Relaxed structures from a DFT study of the aqueous oxidation of the Si-H bond of Si(GeH3)(OH)2-H (a cluster model of SiGe) by HO2⁻; 3 further explicit waters, multistep oxidation

They can include metastable forms and fragments. Learned potentials proposed many of the starting structures.

The reactants' complex (1 Ge, 13 H, 7 O and 1 Si atoms, charge -1, singlet), relaxed in B3LYP-D4 in a continuum of water:
22
pbc="F F F"
O -0.05 -2.425 -0.543
Si -1.096 -1.122 -0.578
O -0.906 -0.177 0.711
Ge -0.685 0.115 -2.6
H -2.449 -1.746 -0.663
O 1.219 -0.842 2.079
O 2.025 -1.348 0.992
O -2.836 0.228 2.49
O 0.304 2.136 0.306
O 2.714 0.971 -0.142
H 0.807 -2.201 -0.115
H 2.361 -0.508 0.559
H -1.473 1.448 -2.659
H -1.075 -0.671 -3.878
H 0.809 0.49 -2.764
H 0.357 -0.583 1.606
H -2.114 0.049 1.821
H -2.86 -0.565 3.045
H -0.212 1.285 0.451
H -0.088 2.54 -0.482
H 3.379 1.452 0.373
H 1.866 1.474 -0.009

The products' complex (1 Ge, 13 H, 7 O and 1 Si atoms, charge -1, singlet), relaxed in B3LYP-D4 in a continuum of water:
22
pbc="F F F"
O -0.001 0.629 -0.739
Si -0.66 -0.652 -0.053
O -0.653 -2.018 -0.996
Ge 0.505 -1.144 1.988
H -2.516 0.333 0.779
O -2.275 -0.494 0.294
O 1.854 -2.435 -2.058
O 2.284 0.253 -1.947
O -0.686 2.986 0.141
O -2.761 1.914 1.542
H -1.002 3.496 -0.619
H 0.227 -2.247 -1.385
H 2.012 -1.436 1.76
H 0.462 0.034 2.997
H -0.042 -2.373 2.762
H 2.446 -2.858 -1.418
H 2.224 0.665 -2.821
H 1.397 0.446 -1.496
H -0.399 2.089 -0.238
H 2.115 -1.476 -2.056
H -2.023 2.4 1.088
H -2.507 1.886 2.476

An intermediate (1 Ge, 13 H, 7 O and 1 Si atoms, charge -1, singlet), relaxed in B3LYP-D4 in a continuum of water:
22
pbc="F F F"
O -1.267 0.623 0.751
Si -1.354 -0.92 0.019
O -2.501 -1.587 1.188
Ge 0.309 -2.588 0.619
H -2.376 -1.074 -1.054
O -0.113 -0.425 -1.231
O -0.619 0.55 -2.201
O 0.259 3.023 -1.35
O 1.082 1.993 1.064
O 2.44 0.311 -0.697
H -1.885 0.716 1.49
H -2.157 -1.715 2.085
H 0.396 -2.744 2.165
H -0.124 -3.994 0.115
H 1.777 -2.43 0.141
H -0.311 1.422 -1.839
H 0.568 2.801 -0.436
H -0.486 3.629 -1.224
H 1.715 1.415 0.582
H 0.243 1.469 1.051
H 2.88 -0.466 -0.32
H 1.526 -0.01 -0.919
